Relaxed structures: Pa-3 MgTe2(100) on Pm-3m KHgF3(100)

2 cells of MgTe2(100) on 5 of KHgF3(100), with [01-1] along [012]; the film is strained by +1.2% and +1.2% in the plane and −0.7% along its normal. The learned potential PET-MAD placed the film on the substrate, for up to three pairs of terminations. DFT then relaxed up to 6 Å on each side of the interface, with the rest of the substrate held and the rest of the film rigid, and the same atoms of each slab alone.

The interface (75 F, 25 Hg, 25 K, 28 Mg and 56 Te atoms), relaxed in r2SCAN+rVV10:
209
Lattice="4.5102 9.0205 0 -9.0205 4.5102 0 0 0 57.6" pbc="T T F"
F -2.383 2.967 6.647
F -6.893 7.477 6.647
F -2.383 7.477 6.647
F 2.127 7.477 6.647
F -2.383 11.988 6.647
K -4.629 4.198 7.008
K -0.119 4.198 7.008
K -4.629 8.708 7.008
K -0.118 8.708 7.008
K -4.629 13.219 7.008
F -0.188 1.912 8.403
F -4.698 6.422 8.403
F -0.188 6.422 8.403
F -4.698 10.932 8.403
F -0.188 10.932 8.403
Hg -2.447 2.162 8.721
Hg -6.958 6.672 8.721
Hg -2.447 6.672 8.721
Hg 2.063 6.672 8.721
Hg -2.447 11.182 8.721
F -7.265 4.448 9.249
F -2.755 4.448 9.249
F 1.755 4.448 9.249
F -2.755 8.958 9.249
F 1.755 8.958 9.249
F -1.782 2.24 10.893
F -6.292 6.75 10.893
F -1.782 6.75 10.893
F 2.729 6.75 10.893
F -1.782 11.26 10.893
K -4.793 4.516 11.052
K -0.283 4.516 11.052
K -4.793 9.026 11.052
K -0.283 9.026 11.052
K 4.227 9.026 11.052
F -4.51 2.255 13.12
Hg -2.255 2.255 13.12
F 0 2.255 13.12
F -6.765 4.51 13.12
F -2.255 4.51 13.12
F 2.255 4.51 13.12
Hg -6.765 6.765 13.12
F -4.51 6.765 13.12
Hg -2.255 6.765 13.12
F 0 6.765 13.12
Hg 2.255 6.765 13.12
F -2.255 9.021 13.12
F 2.255 9.021 13.12
F -4.51 11.276 13.12
Hg -2.255 11.276 13.12
K 0 0 15.376
F -2.255 2.255 15.376
K -4.51 4.51 15.376
K 0 4.51 15.376
F -6.765 6.765 15.376
F -2.255 6.765 15.376
F 2.255 6.765 15.376
K -4.51 9.021 15.376
K 0 9.021 15.376
F -2.255 11.276 15.376
F -4.51 2.255 17.631
Hg -2.255 2.255 17.631
F 0 2.255 17.631
F -6.765 4.51 17.631
F -2.255 4.51 17.631
F 2.255 4.51 17.631
Hg -6.765 6.765 17.631
F -4.51 6.765 17.631
Hg -2.255 6.765 17.631
F 0 6.765 17.631
Hg 2.255 6.765 17.631
F -2.255 9.021 17.631
F 2.255 9.021 17.631
F -4.51 11.276 17.631
Hg -2.255 11.276 17.631
K 0 0 19.886
F -2.255 2.255 19.886
K -4.51 4.51 19.886
K 0 4.51 19.886
F -6.765 6.765 19.886
F -2.255 6.765 19.886
F 2.255 6.765 19.886
K -4.51 9.021 19.886
K 0 9.021 19.886
F -2.255 11.276 19.886
F -4.51 2.255 22.141
Hg -2.255 2.255 22.141
F 0 2.255 22.141
F -6.765 4.51 22.141
F -2.255 4.51 22.141
F 2.255 4.51 22.141
Hg -6.765 6.765 22.141
F -4.51 6.765 22.141
Hg -2.255 6.765 22.141
F 0 6.765 22.141
Hg 2.255 6.765 22.141
F -2.255 9.021 22.141
F 2.255 9.021 22.141
F -4.51 11.276 22.141
Hg -2.255 11.276 22.141
K -4.382 4.456 23.838
K 0.111 4.492 23.964
K -0.292 8.98 24.006
K -4.748 9.109 24.104
K -4.493 13.257 24.125
F -1.422 6.589 24.297
F 2.002 6.278 24.401
F -6.874 7.454 24.382
F -2.769 10.965 24.361
F -2.031 3.053 24.495
F 2.096 8.986 24.909
F -6.663 4.841 25.031
F -3.984 6.678 25.095
F -0.109 11.271 25.173
Hg -2.537 1.929 26.279
Hg -1.924 11.88 26.263
Hg -2.332 6.271 26.358
Hg -6.243 6.69 26.352
Hg 1.716 7.242 26.398
F -4.819 11.746 26.465
F -0.542 8.729 26.679
F -6.284 9.389 26.669
F -3.144 9.351 26.869
F 0.445 2.293 27.225
F -3.686 3.996 27.254
Mg -4.78 10.134 27.419
Mg -1.713 9.034 28.102
Te -0.493 6.199 28.236
Te 2.426 9.283 28.299
Te -4.671 6.86 28.492
Te -7.038 3.949 28.585
Mg 0.357 2.093 29.066
Mg -4.184 3.985 29.072
Te 0.29 10.16 29.833
Te -1.434 4.178 29.915
Te -3.56 10.757 29.9
Te -6.504 8.191 30.045
Te -0.274 0.788 31.75
Te -5.313 4.529 31.822
Te 1.462 6.82 31.785
Te -2.56 7.55 31.787
Mg -0.904 5.258 32.627
Mg -5.399 7.412 32.609
Mg 1.329 9.622 32.631
Mg -3.181 11.915 32.646
Te 0.725 2.8 33.383
Te -3.281 3.53 33.382
Te -1.531 9.566 33.383
Te -5.537 10.296 33.382
Te -7.168 3.93 35.306
Te -0.402 6.186 35.306
Te -4.41 6.911 35.309
Te 2.355 9.166 35.309
Mg 0.209 1.787 36.098
Mg -4.301 4.037 36.093
Mg 2.464 6.293 36.093
Mg -2.047 8.552 36.098
Te -1.43 4.151 36.878
Te -6.447 7.932 36.884
Te 0.319 10.187 36.884
Te -3.685 10.916 36.878
Te -0.302 0.765 38.808
Te -5.319 4.548 38.803
Te 1.446 6.803 38.803
Te -2.558 7.53 38.808
Mg -0.914 5.165 39.59
Mg -5.426 7.42 39.593
Mg 1.339 9.675 39.593
Mg -3.169 11.931 39.59
Te 0.725 2.8 40.38
Te -3.281 3.53 40.379
Te -1.531 9.566 40.38
Te -5.537 10.296 40.379
Te -7.168 3.93 42.303
Te -0.402 6.186 42.303
Te -4.41 6.911 42.306
Te 2.355 9.166 42.306
Mg 0.209 1.787 43.095
Mg -4.301 4.037 43.09
Mg 2.464 6.293 43.09
Mg -2.047 8.552 43.095
Te -1.43 4.151 43.875
Te -6.447 7.932 43.881
Te 0.319 10.187 43.881
Te -3.685 10.916 43.875
Te -0.302 0.765 45.805
Te -5.319 4.548 45.8
Te 1.446 6.803 45.8
Te -2.558 7.53 45.805
Mg -0.901 5.221 46.627
Mg -5.384 7.39 46.63
Mg 1.382 9.645 46.63
Mg -3.156 11.987 46.627
Te 0.749 2.833 47.301
Te -3.24 3.525 47.301
Te -1.506 9.598 47.301
Te -5.495 10.29 47.301
Te -7.259 3.908 49.446
Te -0.493 6.163 49.446
Te -4.485 6.883 49.448
Te 2.28 9.138 49.448
Mg 0.125 1.912 49.881
Mg -4.297 3.888 49.881
Mg 2.469 6.143 49.881
Mg -2.13 8.677 49.881
Te -1.56 4.062 50.928
Te -6.604 7.922 50.928
Te 0.162 10.177 50.928
Te -3.815 10.827 50.928

The strained slab of Pa-3 MgTe2(100) alone (28 Mg and 56 Te atoms), relaxed in r2SCAN+rVV10:
84
Lattice="4.5102 9.0205 0 -9.0205 4.5102 0 0 0 35.84" pbc="T T F"
Te -7.067 4.003 6.588
Te -0.302 6.258 6.586
Te -4.278 6.904 6.584
Te 2.488 9.162 6.585
Mg 0.267 1.651 7.633
Mg -4.333 4.168 7.637
Mg 2.432 6.426 7.635
Mg -1.991 8.414 7.633
Te -1.371 4.159 8.069
Te -6.39 7.945 8.072
Te 0.374 10.199 8.074
Te -3.628 10.923 8.068
Te -0.35 0.724 10.215
Te -5.386 4.548 10.211
Te 1.38 6.803 10.21
Te -2.604 7.492 10.217
Mg -0.958 5.109 10.886
Mg -5.494 7.443 10.889
Mg 1.271 9.698 10.89
Mg -3.213 11.874 10.886
Te 0.701 2.793 11.711
Te -3.305 3.523 11.71
Te -1.554 9.559 11.711
Te -5.56 10.289 11.71
Te -7.191 3.924 13.634
Te -0.426 6.179 13.634
Te -4.434 6.904 13.637
Te 2.332 9.159 13.637
Mg 0.185 1.78 14.427
Mg -4.324 4.031 14.421
Mg 2.441 6.286 14.421
Mg -2.07 8.545 14.427
Te -1.453 4.144 15.206
Te -6.47 7.925 15.212
Te 0.295 10.18 15.212
Te -3.708 10.909 15.206
Te -0.326 0.758 17.136
Te -5.343 4.541 17.131
Te 1.423 6.796 17.131
Te -2.581 7.524 17.136
Mg -0.938 5.158 17.918
Mg -5.449 7.413 17.921
Mg 1.316 9.668 17.921
Mg -3.193 11.924 17.918
Te 0.701 2.793 18.708
Te -3.305 3.523 18.707
Te -1.554 9.559 18.708
Te -5.56 10.289 18.707
Te -7.191 3.924 20.631
Te -0.426 6.179 20.631
Te -4.434 6.904 20.634
Te 2.332 9.159 20.634
Mg 0.185 1.78 21.423
Mg -4.324 4.031 21.418
Mg 2.441 6.286 21.418
Mg -2.07 8.545 21.423
Te -1.453 4.144 22.203
Te -6.47 7.925 22.209
Te 0.295 10.18 22.209
Te -3.708 10.909 22.203
Te -0.326 0.758 24.133
Te -5.343 4.541 24.128
Te 1.423 6.796 24.128
Te -2.581 7.524 24.133
Mg -0.924 5.214 24.955
Mg -5.407 7.383 24.958
Mg 1.358 9.638 24.958
Mg -3.179 11.98 24.955
Te 0.726 2.826 25.629
Te -3.264 3.518 25.629
Te -1.529 9.591 25.629
Te -5.519 10.283 25.629
Te -7.282 3.901 27.774
Te -0.517 6.157 27.774
Te -4.509 6.876 27.776
Te 2.257 9.131 27.776
Mg 0.101 1.905 28.209
Mg -4.32 3.881 28.209
Mg 2.445 6.136 28.209
Mg -2.154 8.67 28.209
Te -1.584 4.055 29.256
Te -6.627 7.915 29.256
Te 0.138 10.17 29.256
Te -3.839 10.82 29.256

The interface (75 F, 25 Hg, 25 K, 28 Mg and 56 Te atoms), relaxed in r2SCAN+rVV10:
209
Lattice="4.5102 9.0205 0 -9.0205 4.5102 0 0 0 60.48" pbc="T T F"
Hg -2.267 2.246 7.836
Hg -6.777 6.756 7.836
Hg -2.267 6.756 7.836
Hg 2.244 6.756 7.836
Hg -2.267 11.267 7.836
F -6.78 4.5 7.943
F -2.27 4.5 7.943
F 2.241 4.499 7.943
F -2.27 9.01 7.943
F 2.241 9.01 7.943
F -0.011 2.241 7.967
F -4.521 6.751 7.967
F -0.011 6.751 7.967
F -4.521 11.262 7.967
F -0.011 11.262 7.967
K -4.516 4.496 9.989
K -0.006 4.496 9.989
K -4.516 9.007 9.989
K -0.006 9.007 9.989
K 4.504 9.007 9.989
F -2.257 2.251 10.114
F -6.768 6.761 10.114
F -2.257 6.761 10.114
F 2.253 6.761 10.114
F -2.257 11.271 10.114
F -4.51 2.255 12.359
Hg -2.255 2.255 12.359
F 0 2.255 12.359
F -6.765 4.51 12.359
F -2.255 4.51 12.359
F 2.255 4.51 12.359
Hg -6.765 6.765 12.359
F -4.51 6.765 12.359
Hg -2.255 6.765 12.359
F 0 6.765 12.359
Hg 2.255 6.765 12.359
F -2.255 9.021 12.359
F 2.255 9.021 12.359
F -4.51 11.276 12.359
Hg -2.255 11.276 12.359
K 0 0 14.614
F -2.255 2.255 14.614
K -4.51 4.51 14.614
K 0 4.51 14.614
F -6.765 6.765 14.614
F -2.255 6.765 14.614
F 2.255 6.765 14.614
K -4.51 9.021 14.614
K 0 9.021 14.614
F -2.255 11.276 14.614
F -4.51 2.255 16.869
Hg -2.255 2.255 16.869
F 0 2.255 16.869
F -6.765 4.51 16.869
F -2.255 4.51 16.869
F 2.255 4.51 16.869
Hg -6.765 6.765 16.869
F -4.51 6.765 16.869
Hg -2.255 6.765 16.869
F 0 6.765 16.869
Hg 2.255 6.765 16.869
F -2.255 9.021 16.869
F 2.255 9.021 16.869
F -4.51 11.276 16.869
Hg -2.255 11.276 16.869
K 0 0 19.124
F -2.255 2.255 19.124
K -4.51 4.51 19.124
K 0 4.51 19.124
F -6.765 6.765 19.124
F -2.255 6.765 19.124
F 2.255 6.765 19.124
K -4.51 9.021 19.124
K 0 9.021 19.124
F -2.255 11.276 19.124
F -4.51 2.255 21.379
Hg -2.255 2.255 21.379
F 0 2.255 21.379
F -6.765 4.51 21.379
F -2.255 4.51 21.379
F 2.255 4.51 21.379
Hg -6.765 6.765 21.379
F -4.51 6.765 21.379
Hg -2.255 6.765 21.379
F 0 6.765 21.379
Hg 2.255 6.765 21.379
F -2.255 9.021 21.379
F 2.255 9.021 21.379
F -4.51 11.276 21.379
Hg -2.255 11.276 21.379
K -4.582 9.107 23.216
K -0.073 4.431 23.265
K 0.249 8.941 23.26
K -4.548 13.345 23.401
K -4.208 4.271 23.62
F -2.231 6.08 23.579
F -6.828 7.524 23.563
F -2.795 11.265 23.633
F -2.545 2.029 23.684
F 2.401 7.131 23.654
F -1.603 8.838 25.08
F 0.129 6.057 25.421
F -6.72 4.417 25.498
Hg -6.787 6.639 25.632
F -4.545 6.624 25.578
F -0.031 1.901 25.656
Hg -2.157 6.645 25.655
Hg -2.239 11.051 25.734
F -2.267 4.22 25.909
Hg 2.185 6.566 25.93
F -4.654 11.117 25.996
Hg -2.289 1.975 26.058
F -4.49 2.351 26.16
F -6.724 8.777 26.329
F 2.139 8.8 26.422
K -0.089 4.253 27.376
K -4.369 8.772 27.368
K -8.747 4.41 27.466
K -4.381 4.67 27.49
K -0.329 8.701 27.568
F -2.513 7.042 27.704
F -2.377 10.29 27.724
F -1.231 1.735 28.572
F 0.701 6.558 28.595
F -6.494 4.632 28.828
Te -6.833 8.31 30.003
Te -4.215 11.21 30.018
Te -1.934 4.614 30.173
Te -0.091 10.853 30.242
Mg -1.701 1.709 30.413
Mg 0.542 6.265 30.45
Mg -6.484 4.051 30.602
Mg -4.13 8.574 31.152
Te -1.201 8.598 31.407
Te -4.051 5.675 31.549
Te -8.003 6.35 31.541
Te 2.771 7.89 31.457
Te -2.896 2.177 33.39
Te -0.138 5.281 33.384
Te -2.414 12.007 33.455
Te -5.262 9.05 33.647
Mg -3.02 5.069 34.224
Mg -0.764 9.613 34.207
Mg -5.289 11.95 34.239
Mg 1.404 2.854 34.261
Te -0.886 1.223 35.046
Te -5.901 5.003 35.047
Te 0.865 7.259 35.047
Te -3.141 7.988 35.046
Te -2.015 4.604 36.973
Te -7.028 8.389 36.97
Te -0.262 10.644 36.97
Te -4.27 11.369 36.973
Mg -1.906 1.73 37.757
Mg -6.417 3.99 37.763
Mg 0.349 6.245 37.763
Mg -4.161 8.496 37.757
Te -4.051 5.625 38.548
Te -8.055 6.354 38.542
Te 2.714 7.88 38.548
Te -1.289 8.609 38.542
Te -2.924 2.24 40.467
Te -0.162 5.223 40.472
Te -5.179 9.006 40.467
Te -2.417 11.989 40.472
Mg -3.031 5.113 41.257
Mg -7.539 7.369 41.254
Mg -0.774 9.624 41.254
Mg -5.286 11.878 41.257
Te -0.886 1.223 42.043
Te -5.901 5.003 42.044
Te 0.865 7.259 42.044
Te -3.141 7.988 42.043
Te -2.015 4.604 43.97
Te -7.028 8.389 43.967
Te -0.262 10.644 43.967
Te -4.27 11.369 43.97
Mg -1.906 1.73 44.754
Mg -6.417 3.99 44.759
Mg 0.349 6.245 44.759
Mg -4.161 8.496 44.754
Te -4.051 5.625 45.545
Te -8.055 6.354 45.539
Te 2.714 7.88 45.545
Te -1.289 8.609 45.539
Te -2.924 2.24 47.464
Te -0.162 5.223 47.469
Te -5.179 9.006 47.464
Te -2.417 11.989 47.469
Mg -2.989 5.083 48.294
Mg -7.526 7.424 48.291
Mg -0.761 9.679 48.291
Mg -5.244 11.848 48.294
Te -0.845 1.218 48.965
Te -5.876 5.036 48.965
Te 0.89 7.291 48.965
Te -3.1 7.983 48.965
Te 1.902 3.856 51.11
Te -2.09 4.576 51.113
Te -0.353 10.622 51.11
Te -4.345 11.341 51.113
Mg -1.901 1.581 51.545
Mg -6.5 4.115 51.545
Mg 0.265 6.37 51.545
Mg -4.157 8.346 51.545
Te 0.835 1.755 52.592
Te -4.208 5.615 52.592
Te 2.557 7.87 52.592
Te -1.42 8.52 52.592
